Relaxed structures: Fr2WF6

In Fr2WF6, one W atom in 4 was replaced by Nb or Sb. All runs used one cell of 36 atoms, in which the atoms and the lattice relaxed.

Nb substituting for W in Fr2WF6 (Fm-3m), 1 in 4, relaxed in r2SCAN (VASP):
{"group": "Pm-3m", "cell": {"a": 9.277}, "sites": [["F", "6e", 0, 0, 0.2124], ["F", "6f", 0.2152, 0.5, 0.5], ["F", "12h", 0, 0.2868, 0.5], ["Fr", "8g", 0.2532, 0.2532, 0.2532], ["Nb", "1a", 0, 0, 0], ["W", "3c", 0, 0.5, 0.5]]}

Nb substituting for W in Fr2WF6 (Fm-3m), 1 in 4, relaxed in PBEsol (VASP):
{"group": "Pm-3m", "cell": {"a": 9.213}, "sites": [["F", "6e", 0, 0, 0.2135], ["F", "6f", 0.2151, 0.5, 0.5], ["F", "12h", 0, 0.2852, 0.5], ["Fr", "8g", 0.2522, 0.2522, 0.2522], ["Nb", "1a", 0, 0, 0], ["W", "3c", 0, 0.5, 0.5]]}

Sb substituting for W in Fr2WF6 (Fm-3m), 1 in 4, relaxed in r2SCAN (VASP):
{"group": "Pm-3m", "cell": {"a": 9.35}, "sites": [["F", "6e", 0, 0, 0.2343], ["F", "6f", 0.2082, 0.5, 0.5], ["F", "12h", 0, 0.2906, 0.5], ["Fr", "8g", 0.2416, 0.2416, 0.2416], ["Sb", "1a", 0, 0, 0], ["W", "3c", 0, 0.5, 0.5]]}

Sb substituting for W in Fr2WF6 (Fm-3m), 1 in 4, relaxed in PBEsol (VASP):
{"group": "Pm-3m", "cell": {"a": 9.288}, "sites": [["F", "6e", 0, 0, 0.2357], ["F", "6f", 0.2097, 0.5, 0.5], ["F", "12h", 0, 0.2896, 0.5], ["Fr", "8g", 0.2411, 0.2411, 0.2411], ["Sb", "1a", 0, 0, 0], ["W", "3c", 0, 0.5, 0.5]]}
